Relaxed structures: amorphous SiO2/HfO2 with an oxide layer of 50% Ga and 50% Ge

Each slab has the added oxide between SiO2 below and HfO2 above. Learned potentials melted, quenched and relaxed it. DFT then relaxed only its middle, for up to 12 steps.

A slab (Ga4Ge4Hf24O110Si24), relaxed in r2SCAN:
166
Lattice="10.5 0 0 0 10.5 0 0 0 29" pbc="T T F"
O 3.56 4.599 5.235
O 1.228 3.155 5.438
O 6.222 5.467 5.489
O 5.62 2.829 5.562
O 1.014 5.761 5.588
O 0.452 0.403 5.833
O 6.392 0.08 5.946
Si 5.069 4.354 5.882
Si 2.032 4.522 5.887
O 8.871 6.285 5.903
O 6.923 8.059 6.011
O 0.21 8.219 6.093
Si 7.275 6.494 6.244
Si 0.953 1.858 6.399
Si 10.4 6.647 6.389
Si 6.131 1.59 6.514
Si 7.186 9.444 6.825
Si 10.399 9.663 6.766
O 8.786 9.761 6.936
O 2.431 1.623 7.009
O 2.865 8.854 7.041
O 7.603 1.926 7.073
O 10.278 2.245 7.453
O 4.848 4.446 7.489
O 2.263 4.556 7.499
O 5.017 1.381 7.667
O 8.531 4.134 7.829
O 7.056 6.276 7.836
Si 8.781 2.547 7.96
O 0.083 6.417 8
Si 3.51 1.493 8.201
O 0.661 9.747 8.211
Si 2.257 9.378 8.417
O 6.623 9.384 8.361
Si 3.548 4.322 8.458
Si 7.683 5.137 8.767
O 3.064 0.186 9.01
O 3.448 2.837 9.105
O 8.631 2.135 9.529
Si 10.112 6.555 9.544
O 2.504 8.319 9.646
O 6.511 4.586 9.713
O 3.556 5.371 9.662
O 8.824 5.625 9.802
O 9.589 8.02 9.933
Si 6.409 9.692 9.916
O 6.461 0.786 10.133
O 4.97 9.18 10.42
Si 7.639 1.697 10.727
O 0.719 6.18 10.674
Si 3.585 8.489 10.83
O 7.555 9.134 10.899
Si 6.453 4.364 11.316
Si 3.752 5.52 11.252
Si 8.999 8.563 11.348
O 6.852 2.844 11.526
O 3.979 7.092 11.516
O 4.956 4.628 11.797
O 8.52 1.022 11.913
O 10.199 9.456 11.943
O 2.81 9.361 12.012
O 2.506 5.054 12.147
O 7.442 5.285 12.158
Si 1.066 5.759 12.19
O 8.589 7.529 12.557
O 0.09 4.557 12.651
Ge 3.429 0.346 12.97
Ga 0.991 9.049 13.095
O 1.123 7.065 13.233
Si 7.8 6.346 13.309
Si 8.301 1.303 13.483
O 8.422 2.949 13.758
O 6.803 1.072 14.047
O 1.998 10.444 14.019
Ge 9.688 4.159 14.057
O 6.473 6.697 14.186
O 9.438 0.556 14.35
O 8.817 5.636 14.386
O 5.61 3.956 14.673
O 10.4 8.729 14.823
Ga 6.663 2.596 15.043
Ga 1.108 7.27 15.212
O 0.024 3.39 15.351
Ge 5.841 5.545 15.389
O 2.557 8.334 15.455
Si 9.866 10.088 15.573
Ge 2.463 9.998 15.914
O 3.865 0.485 16.132
O 4.452 6.081 16.222
O 0.753 0.189 16.309
O 0.694 5.951 16.255
O 7.77 2.238 16.456
O 7.234 5.218 16.489
Ga 9.358 3.1 16.677
O 8.803 10.024 16.766
O 9.448 4.452 17.931
O 2.487 9.83 17.908
Hf 7.584 0.648 18.047
O 5.986 9.912 17.957
O 9.72 1.826 18.056
O 5.868 1.884 18.059
O 5.884 4.592 18.065
O 2.551 4.655 18.087
O 2.459 7.157 18.11
Hf 4.274 0.588 18.224
O 2.511 1.893 18.197
Hf 0.818 5.833 18.228
Hf 4.192 5.941 18.22
O 9.438 7.025 18.179
O 6.083 7.128 18.208
Hf 0.923 0.708 18.408
Hf 7.727 5.845 18.42
O 0.583 9.609 19.548
O 7.961 9.636 19.453
Hf 6.009 3.17 19.615
Hf 2.57 3.326 19.621
Hf 2.511 8.465 19.583
Hf 6.029 8.556 19.554
Hf 9.525 3.217 19.677
Hf 9.482 8.332 19.681
O 4.223 9.664 19.731
O 0.715 4.354 19.77
O 4.37 4.443 19.796
O 7.769 4.378 19.837
O 7.768 1.817 19.911
O 4.223 7.166 20.018
O 0.741 1.842 20.118
O 4.269 1.888 20.064
O 0.777 7.101 20.068
O 7.747 7.134 20.133
O 2.502 3.009 21.738
O 6.005 3.013 21.735
O 9.496 3.016 21.739
O 2.518 8.258 21.731
O 6.012 8.262 21.731
O 9.504 8.263 21.737
O 2.507 0.483 21.927
O 6.011 0.486 21.926
O 9.509 0.486 21.929
O 2.511 5.731 21.93
O 6.011 5.734 21.933
O 9.511 5.737 21.941
Hf 0.758 1.599 22.22
Hf 4.259 1.6 22.215
Hf 7.759 1.605 22.218
Hf 0.763 6.847 22.22
Hf 4.263 6.85 22.217
Hf 7.759 6.853 22.223
Hf 2.509 4.263 23.323
Hf 6.008 4.263 23.323
Hf 9.506 4.264 23.327
Hf 2.513 9.511 23.316
Hf 6.012 9.515 23.315
Hf 9.51 9.516 23.321
O 0.761 0.158 23.746
O 4.26 0.162 23.741
O 7.762 0.165 23.743
O 0.753 2.967 23.693
O 4.258 2.969 23.69
O 7.752 2.971 23.696
O 4.257 5.413 23.748
O 0.768 8.218 23.687
O 4.266 8.22 23.689
O 7.756 8.222 23.695
O 0.763 5.409 23.753
O 7.758 5.414 23.753

A slab (Ga4Ge4Hf24O110Si24), relaxed in r2SCAN:
166
Lattice="10.5 0 0 0 10.5 0 0 0 29" pbc="T T F"
O 8.038 7.598 5.357
O 1.297 8.131 5.442
O 9.515 9.741 5.379
O 1.598 0.231 5.606
O 1.614 5.299 5.559
O 8.597 4.931 5.742
O 6.602 9.758 5.835
O 2.584 2.646 5.856
Si 0.568 9.525 5.94
Si 8.099 9.102 5.986
O 4.185 0.449 6.317
Si 8.619 6.443 6.321
Si 1.216 6.733 6.283
Si 2.69 1.112 6.439
O 0.085 3.268 6.354
Si 1.607 3.85 6.364
O 10.165 6.702 6.722
Si 9.147 3.828 6.818
O 7.977 2.748 6.984
Si 5.559 10.349 6.975
O 2.138 6.81 7.618
O 8.351 9.051 7.598
O 0.426 9.484 7.566
O 6.371 1.012 7.722
O 7.773 6.522 7.693
O 2.039 4.202 7.882
O 2.243 1.185 8.008
O 9.152 0.88 8.184
Si 7.746 1.691 8.179
O 5.19 9.317 8.207
O 9.245 4.48 8.326
Si 9.56 9.828 8.354
Si 2.451 5.575 8.63
Si 8.066 5.465 8.874
O 4.051 5.562 8.876
O 6.657 4.666 8.953
Si 2.629 1.049 9.607
O 4.181 0.62 9.687
Si 4.774 9.636 9.691
O 7.582 2.026 9.757
Si 5.407 5.404 9.764
O 9.727 9.438 9.896
O 1.539 5.72 9.96
O 3.634 8.63 10.201
O 8.491 6.098 10.263
O 5.984 6.859 10.307
O 1.617 10.453 10.292
O 6.096 9.484 10.624
O 10.003 1.417 10.77
O 2.712 2.201 10.779
Si 0.108 10.434 10.852
Si 8.472 1.884 11.119
O 5.022 4.593 11.092
Si 6.245 8.06 11.359
Si 1.165 6.082 11.496
O 10.33 6.996 11.681
O 8.523 3.284 11.814
Si 8.777 6.616 11.75
O 7.87 8.125 11.899
Ga 3.337 8.394 11.929
O 7.887 0.641 12.095
O 2.37 6.925 12.139
O 10.354 9.784 12.331
Si 3.148 1.977 12.35
O 1.072 4.819 12.502
O 5.143 7.986 12.54
Si 4.869 4.408 12.689
O 3.454 3.509 12.832
Ge 8.66 9.763 12.813
O 4.513 1.218 12.903
O 1.897 1.174 13.049
O 8.211 5.806 12.966
Ga 7.896 4.031 13.329
O 6.102 3.729 13.35
O 4.276 5.693 13.495
O 3.092 9.152 13.598
Ga 2.413 5.109 13.665
Ge 2.127 10.453 14.316
O 8.543 9.422 14.459
Ge 5.065 0.893 14.604
Hf 4.489 7.594 14.598
O 5.796 9.846 14.615
O 8.412 3.194 14.804
O 2.415 6.502 15.026
O 6.358 7.258 15.007
O 3.324 0.91 15.341
O 2.801 4.028 15.326
O 0.88 9.805 15.273
O 0.703 2.211 15.708
O 5.737 2.161 15.662
O 10.198 5.098 15.873
Hf 7.436 8.529 15.918
Ga 2.407 2.403 16.198
Hf 9.64 3.21 16.244
Si 2.907 5.436 16.156
O 3.955 8.616 16.216
O 4.447 5.851 16.395
O 9.36 7.797 16.589
Si 6.536 2.437 17.075
Hf 0.13 9.412 17.082
O 8.094 1.839 17.194
O 6.378 9.714 17.26
O 1.98 5.289 17.477
Hf 10.444 6.155 17.454
O 6.745 4.058 17.593
O 7.004 7.273 17.64
Ge 4.787 9.102 17.655
O 1.226 7.906 17.784
O 0.904 0.534 17.884
O 2.932 2.533 17.927
Hf 5.585 5.807 18.062
O 5.834 1.558 18.244
O 9.752 4.12 18.193
O 8.923 9.647 18.427
O 4.474 7.576 18.645
O 3.672 9.968 18.666
Hf 7.478 0.69 19.02
O 4.345 4.749 19.127
Hf 2.274 0.89 19.179
O 9.309 6.404 19.153
Hf 2.513 4.263 19.282
Hf 8.003 7.922 19.268
Hf 8.18 4.378 19.384
Hf 2.553 7.934 19.381
O 6.834 5.959 19.8
O 1.71 6.112 19.84
O 1.507 2.615 19.941
O 7.53 2.574 19.86
O 1.522 9.535 19.929
O 6.749 9.502 19.884
O 2.791 0.82 21.492
O 8.042 0.82 21.497
O 2.789 4.32 21.494
O 8.041 4.319 21.498
O 2.792 7.82 21.491
O 8.043 7.818 21.497
O 0.263 0.82 21.685
O 5.513 0.82 21.689
O 0.261 4.32 21.689
O 5.511 4.318 21.688
O 0.263 7.82 21.688
O 5.515 7.819 21.688
Hf 1.377 2.571 21.976
Hf 6.629 2.57 21.981
Hf 1.377 6.071 21.975
Hf 6.628 6.068 21.979
Hf 1.379 9.57 21.974
Hf 6.63 9.569 21.978
Hf 4.042 0.818 23.078
Hf 9.294 0.818 23.08
Hf 4.04 4.317 23.079
Hf 9.291 4.319 23.083
Hf 4.042 7.818 23.076
Hf 9.292 7.819 23.081
O 2.745 6.074 23.45
O 2.747 9.573 23.448
O 2.746 2.571 23.451
O 5.188 2.568 23.506
O 7.998 2.571 23.456
O 10.44 2.568 23.502
O 5.186 6.067 23.501
O 7.996 6.071 23.455
O 10.439 6.07 23.503
O 5.188 9.568 23.501
O 7.997 9.572 23.454
O 10.44 9.57 23.501

A slab (Ga4Ge4Hf24O110Si24), relaxed in r2SCAN:
166
Lattice="10.5 0 0 0 10.5 0 0 0 29" pbc="T T F"
O 6.117 7.909 5.316
O 3.55 8.438 5.254
O 0.806 8.001 5.448
O 8.722 7.001 5.487
O 2.307 5.9 5.695
O 5.354 0.035 5.913
Si 2.321 7.546 5.876
Si 4.986 8.916 5.941
O 6.654 5.325 5.956
Si 7.18 6.887 6.046
O 6.625 2.439 6.318
Si 10.06 7.42 6.352
Si 6.469 0.862 6.838
O 7.717 10.283 6.782
O 0.992 3.598 6.889
Si 6.401 3.985 6.899
Si 1.484 5.181 6.944
O 0.138 6.085 7.113
O 9.618 8.591 7.404
O 4.889 4.062 7.468
O 7.299 7.582 7.532
O 2.421 7.739 7.491
O 4.834 8.659 7.547
Si 8.091 9.01 7.769
O 7.447 4.266 8.098
Si 1.266 2.675 8.224
O 2.571 5.163 8.169
O 0.709 1.144 8.336
Si 3.432 8.661 8.341
O 2.777 10.134 8.334
O 2.889 2.609 8.415
O 6.251 1.048 8.463
Si 3.678 4.028 8.535
Si 1.307 10.296 9.128
O 9.047 6.459 9.312
O 7.718 9.511 9.27
Si 7.85 5.281 9.435
O 0.489 8.854 9.368
O 0.759 3.604 9.497
Si 6.626 0.156 9.746
O 3.6 8.098 9.833
O 4.454 4.049 9.931
O 1.018 6.312 9.907
Si 10.322 7.385 9.92
O 6.559 6.113 9.986
O 5.242 10.062 10.307
Si 1.106 4.824 10.545
O 1.513 0.238 10.68
O 8.2 4.301 10.702
O 7.227 1.116 10.87
Si 4.421 8.873 11.002
O 2.504 4.79 11.325
Si 4.031 4.327 11.46
Si 6.173 6.44 11.539
O 9.917 7.666 11.46
O 0.042 4.662 11.724
O 5.435 7.876 11.684
O 9.319 2.292 11.891
Si 9.17 3.892 11.949
O 9.143 10.241 11.874
Si 8.284 1.084 12.088
O 5.061 5.391 12.051
O 3.36 9.437 12.076
Si 2.07 10.392 12.141
O 4.125 3.064 12.417
O 7.386 6.604 12.571
Ge 9.803 8.873 12.666
O 2.344 1.27 12.877
O 0.996 9.473 13.103
O 7.534 1.197 13.505
Si 3.635 2.01 13.523
O 8.848 4.176 13.536
O 4.873 1.025 13.691
O 0.533 6.213 14.035
O 6.307 9.431 13.958
O 9.038 8.537 14.146
Si 6.278 0.501 14.289
Hf 7.028 7.636 14.281
Ge 9.715 5.239 14.61
O 5.486 6.558 14.836
O 3.157 2.715 14.899
Ga 1.608 9.108 14.919
O 2.739 7.624 15.097
O 2.609 0.034 15.221
O 8.453 6.226 15.283
Ga 1.471 6.301 15.638
O 3.148 5.348 15.672
O 6.3 0.943 15.844
Ge 4.209 6.953 15.896
Ga 9.157 7.758 16.148
O 0.479 8.217 16.082
Ge 3.617 3.739 16.197
O 0.223 4.847 16.169
O 7.435 8.343 16.293
O 4.738 8.642 16.504
Ga 3.604 10.102 16.615
O 5.26 3.617 16.705
O 4.637 6.382 17.587
Hf 6.291 1.464 17.747
O 2.633 3.462 17.662
O 9.649 7.043 17.804
O 7.537 3.155 17.916
O 1.842 6.517 17.929
O 2.277 9.563 17.865
O 4.405 0.525 17.999
Hf 6.2 8.209 17.959
O 9.932 9.999 18.146
Hf 0.781 4.51 18.186
O 7.101 6.393 18.166
O 6.962 10.124 18.254
Hf 6.053 4.655 18.357
Hf 0.623 8.408 18.385
O 10.437 2.78 18.536
O 5.292 2.643 19.141
O 4.585 8.338 19.343
Hf 3.363 6.592 19.354
Hf 8.771 3.151 19.517
O 9.883 5 19.531
Hf 8.65 6.597 19.54
Hf 8.582 9.924 19.535
Hf 3.341 9.978 19.508
Hf 3.438 3.092 19.588
O 4.564 4.973 19.67
O 2.083 4.734 19.923
O 7.327 8.27 19.917
O 2.506 1.317 20.018
O 7.866 1.337 19.954
O 7.397 4.74 20.03
O 9.883 8.237 20.002
O 2.098 8.297 20.012
O 3.364 3.062 21.666
O 8.613 3.06 21.664
O 3.365 6.551 21.665
O 8.614 6.557 21.664
O 3.368 10.052 21.66
O 8.62 10.054 21.664
O 0.835 3.055 21.855
O 6.085 3.057 21.858
O 0.836 6.554 21.855
O 6.086 6.554 21.861
O 0.84 10.055 21.863
O 6.091 10.053 21.853
Hf 1.951 1.306 22.145
Hf 7.203 1.307 22.141
Hf 1.955 4.806 22.147
Hf 7.204 4.806 22.147
Hf 1.955 8.304 22.142
Hf 7.206 8.304 22.146
Hf 9.866 3.055 23.249
Hf 9.868 6.554 23.25
Hf 4.62 10.052 23.244
Hf 4.617 3.055 23.251
Hf 4.617 6.553 23.252
Hf 9.867 10.054 23.252
O 3.32 1.307 23.616
O 8.568 1.309 23.617
O 3.321 4.812 23.625
O 8.572 4.812 23.622
O 3.324 8.305 23.615
O 8.574 8.307 23.622
O 0.511 1.306 23.674
O 5.761 1.302 23.666
O 0.515 4.802 23.672
O 5.765 4.801 23.676
O 0.516 8.302 23.672
O 5.766 8.306 23.673

A slab (Ga4Ge4Hf24O110Si24), relaxed in r2SCAN:
166
Lattice="10.5 0 0 0 10.5 0 0 0 29" pbc="T T F"
O 10.174 3.996 5.289
O 0.719 6.55 5.356
O 10.313 9.225 5.449
O 7.575 3.194 5.59
O 9.475 1.37 5.68
O 2.319 4.42 5.667
O 6.128 1.006 5.766
O 4.923 3.544 5.941
Si 0.816 5 5.921
Si 9.132 2.937 5.997
Si 0.765 8.012 6.06
O 2.261 8.677 6.12
O 4.152 6.164 6.209
Si 10.264 0.127 6.333
Si 6.217 2.586 6.268
O 5.412 8.695 6.343
Si 3.755 4.588 6.44
O 3.888 0.28 6.52
O 1.303 0.606 6.549
Si 5.433 10.312 6.661
Si 2.505 10.096 6.922
Si 4.936 7.294 7.086
O 0.504 5.069 7.519
O 6.242 6.45 7.533
O 9.269 3.171 7.601
O 0.287 7.834 7.604
O 9.679 10.195 7.796
O 6.409 2.52 7.893
O 3.454 4.271 8.004
O 8.171 8.088 7.954
O 6.099 10.469 8.144
Si 9.75 4.507 8.386
O 4.032 7.667 8.39
Si 9.619 8.668 8.354
O 8.523 5.543 8.512
Si 7.463 6.754 8.525
O 2.544 9.824 8.514
Si 6.594 1.3 8.954
Si 3.364 8.774 9.397
Si 3.345 3.453 9.463
O 8.093 1.143 9.58
O 3.415 1.79 9.707
O 6.803 7.23 9.922
O 9.794 8.483 9.93
O 10.041 4.289 9.959
O 5.761 1.541 10.25
O 1.896 3.626 10.153
O 4.632 4.076 10.237
O 4.331 9.764 10.274
O 2.326 8.131 10.454
Si 4.372 0.841 10.652
Si 0.479 3.414 10.955
Si 8.691 1.196 11.106
O 10.114 2.001 11.07
Si 6.838 7.032 11.521
Si 9.444 8.665 11.495
Si 5.191 4.622 11.649
O 6.621 5.421 11.669
O 9 10.204 11.687
Si 1.895 8.654 11.934
O 8.264 7.657 12.007
O 7.519 1.778 12.092
O 4.021 5.64 12.11
O 2.067 10.278 12.117
O 4.675 0.994 12.268
O 5.583 7.713 12.318
O 0.337 8.318 12.264
O 0.794 3.816 12.487
O 5.462 3.413 12.672
Si 6.012 1.881 12.763
O 2.927 7.944 12.942
Si 4.24 7.002 12.967
Ga 1.915 0.715 13.597
O 0.452 1.532 14.265
O 6.303 1.635 14.332
Hf 0.999 3.75 14.498
O 4.417 6.568 14.477
O 3.127 1.322 14.78
O 0.076 5.403 14.951
O 2.723 4.273 15.175
O 8.114 4.397 15.492
O 8.722 7.329 15.566
Hf 6.89 2.882 15.715
O 6.586 9.471 15.822
Ge 9.201 5.68 15.947
O 3.746 9.442 15.897
O 9.225 10.185 15.884
Ga 10.429 1.059 16.071
Hf 3.925 5.563 16.088
Ge 3.202 0.564 16.346
O 0.263 2.958 16.315
Ge 8.187 8.861 16.271
O 5.383 3.878 16.374
Ge 5.175 8.703 16.517
O 5.62 6.999 16.574
O 1.498 0.297 16.843
O 2.405 6.63 16.878
O 4.127 1.341 17.613
O 7.197 2.237 17.566
O 9.829 5.485 17.691
O 7.824 8.258 17.915
O 9.939 1.371 18.113
O 4.607 5.33 18.225
Hf 0.589 3.292 18.302
O 7.191 5.237 18.253
Hf 1.018 6.873 18.257
O 0.054 8.691 18.288
O 4.91 8.656 18.299
Hf 5.986 3.644 18.461
Hf 6.158 6.988 18.612
Ga 0.799 10.451 18.668
O 1.716 4.88 18.849
O 1.836 2.1 19.121
O 2.453 10.124 19.413
Hf 3.62 1.349 19.613
Hf 8.519 1.559 19.619
O 2.482 7.251 19.599
O 7.68 10.341 19.647
Hf 8.669 5.242 19.695
Hf 8.882 8.704 19.655
Hf 3.398 5.415 19.776
Ga 3.69 8.773 19.818
O 4.547 3.326 19.944
O 7.406 3.339 19.914
O 9.952 3.491 19.951
O 7.627 7 20.047
O 10.157 6.731 20.063
O 4.886 6.874 20.218
O 4.802 10.365 20.241
O 10.147 10.422 20.195
O 3.673 1.638 21.79
O 8.924 1.64 21.794
O 3.665 5.124 21.793
O 8.915 5.124 21.795
O 3.672 8.627 21.792
O 8.924 8.627 21.793
O 0.947 1.629 21.985
O 6.198 1.633 21.987
O 0.941 5.126 21.989
O 6.19 5.132 21.994
O 0.948 8.624 21.981
O 6.194 8.629 21.988
Hf 5.077 3.38 22.28
Hf 10.324 3.376 22.28
Hf 5.077 6.879 22.28
Hf 10.329 6.875 22.277
Hf 5.083 10.382 22.276
Hf 10.334 10.376 22.275
Hf 2.415 1.629 23.372
Hf 7.666 1.632 23.377
Hf 2.41 5.124 23.376
Hf 7.661 5.129 23.38
Hf 2.414 8.624 23.372
Hf 7.664 8.629 23.374
O 3.702 6.877 23.747
O 8.954 6.877 23.745
O 3.705 10.381 23.741
O 8.957 10.381 23.741
O 1.26 3.376 23.806
O 3.701 3.378 23.75
O 6.51 3.38 23.809
O 8.951 3.38 23.756
O 1.263 6.877 23.805
O 6.513 6.884 23.81
O 1.266 10.374 23.8
O 6.517 10.38 23.802

A slab (Ga4Ge4Hf24O110Si24), relaxed in r2SCAN:
166
Lattice="10.5 0 0 0 10.5 0 0 0 29" pbc="T T F"
O 3.506 0.895 5.213
O 6.03 0.002 5.34
O 8.492 1.073 5.441
O 0.724 1.404 5.363
O 3.828 8.836 5.652
Si 4.524 10.298 5.876
Si 2.151 1.126 6.096
Si 9.848 1.529 6.22
O 1.508 7.546 6.213
Si 7.138 0.727 6.286
O 4.62 3.964 6.325
O 7.426 4.479 6.269
O 1.972 4.996 6.422
O 9.909 5.659 6.503
O 9.697 3.078 6.627
Si 2.565 8.672 6.696
O 1.912 10.171 6.818
O 6.497 2.115 6.856
Si 6.124 3.7 6.928
Si 0.924 6.165 6.887
O 2.488 2.455 6.992
Si 3.104 3.962 6.992
Si 8.919 4.444 6.975
O 4.598 0.019 7.514
O 9.974 0.565 7.534
O 7.571 10.186 7.469
O 3.237 8.404 8.171
Si 8.942 10.105 8.352
O 6.092 4.233 8.471
O 3.309 4.565 8.457
O 0.801 6.593 8.456
O 8.658 4.427 8.594
O 9.435 8.549 8.586
Si 4.135 9.627 8.799
Si 10.37 7.575 9.425
O 3.703 2.412 9.749
O 5.274 9.039 9.793
O 3.134 10.446 9.778
O 8.999 10.486 9.937
Si 3.498 4.006 9.952
Si 6.279 3.978 10.064
Si 8.904 5.036 10.058
O 9.335 6.573 10.15
O 6.642 2.4 10.336
O 0.472 8.684 10.478
Si 3.528 1.17 10.745
O 10.082 4.164 10.708
O 4.862 4.485 10.682
O 2.226 4.367 10.837
O 7.464 4.832 10.76
Si 9.997 9.884 11.144
O 6.771 7.483 11.248
Si 6.025 8.928 11.215
O 0.186 0.828 11.483
O 7.06 10.119 11.464
O 4.824 0.734 11.6
Ge 6.491 1.268 11.647
Si 0.846 4.487 11.647
O 2.549 1.576 11.918
O 0.732 6.029 12.149
Si 1.07 1.687 12.505
O 9.525 9.256 12.556
O 0.755 3.261 12.725
Si 6.448 7.078 12.796
O 5.305 8.493 12.792
O 5.724 5.73 13.127
O 6.971 1.769 13.192
O 1.719 8.463 13.297
Si 1.508 6.814 13.36
O 2.9 6.095 13.467
O 1.08 0.955 13.943
O 7.543 7.525 13.85
Ga 4.397 5.63 14.347
Ge 1.639 9.865 14.378
Hf 9.047 8.64 14.471
O 0.448 6.577 14.591
Ga 4.691 8.802 14.589
O 3.33 10.059 14.885
O 7.442 3.781 15.009
O 8.354 10.399 15.02
Hf 7.318 1.809 15.131
O 4.215 4.032 15.154
O 4.546 7.174 15.413
O 0.377 9.523 15.523
O 1.59 4.287 15.615
Si 0.582 5.559 15.893
Si 2.996 3.595 16.075
O 5.541 9.459 16.117
O 9.593 5.044 16.227
O 5.646 1.703 16.255
O 2.736 1.982 16.34
Ge 7.869 4.799 16.334
O 8.969 7.781 16.261
Ga 9.73 0.261 16.456
O 8.88 1.919 16.475
Ga 4.218 0.388 16.561
O 6.708 6.059 16.611
O 1.38 6.405 16.998
Hf 5.671 7.582 17.241
O 7.487 3.744 17.748
O 3.417 3.942 17.691
O 3.437 9.333 17.738
O 0.398 1.024 17.858
O 8.882 9.92 17.893
Ge 9.095 7.999 18.004
Hf 5.738 2.707 18.184
O 0.342 3.568 18.195
O 0.404 8.59 18.228
Hf 2.197 7.683 18.276
O 4.16 1.302 18.386
Hf 1.966 2.305 18.382
O 4.253 6.706 18.432
O 7.226 8.185 18.385
Hf 9.063 2.429 18.541
O 6.982 1.409 18.85
O 9.469 6.425 18.785
Hf 0.221 10.199 19.542
Hf 3.649 5.031 19.565
Hf 0.13 5.079 19.567
O 1.933 6.197 19.631
Hf 7.488 10.032 19.552
Hf 3.697 10.225 19.627
O 1.986 0.917 19.801
O 5.232 3.741 19.813
O 9.196 0.989 19.922
O 2.166 3.657 20
O 2.179 8.887 20.031
O 5.535 9.436 19.96
O 9.155 3.756 20.056
O 9.115 8.885 20.108
O 0.322 4.915 21.69
O 3.807 4.916 21.69
O 7.311 4.915 21.686
O 0.32 10.166 21.693
O 3.815 10.164 21.697
O 7.319 10.165 21.699
O 0.321 2.389 21.892
O 3.818 2.388 21.89
O 7.323 2.39 21.887
O 0.315 7.64 21.885
O 3.814 7.639 21.891
O 7.316 7.639 21.882
Hf 2.069 3.506 22.178
Hf 5.568 3.505 22.172
Hf 9.072 3.503 22.174
Hf 2.064 8.757 22.178
Hf 5.566 8.756 22.181
Hf 9.067 8.757 22.177
Hf 0.321 0.917 23.281
Hf 3.82 0.919 23.281
Hf 7.321 0.922 23.281
Hf 0.315 6.17 23.275
Hf 3.812 6.167 23.275
Hf 7.314 6.169 23.27
O 5.562 4.876 23.64
O 9.065 4.878 23.641
O 2.071 2.068 23.708
O 5.572 2.069 23.701
O 9.07 2.069 23.708
O 2.065 4.877 23.652
O 2.061 7.319 23.705
O 5.566 7.316 23.703
O 9.062 7.318 23.702
O 2.067 10.126 23.653
O 5.569 10.126 23.654
O 9.074 10.126 23.651
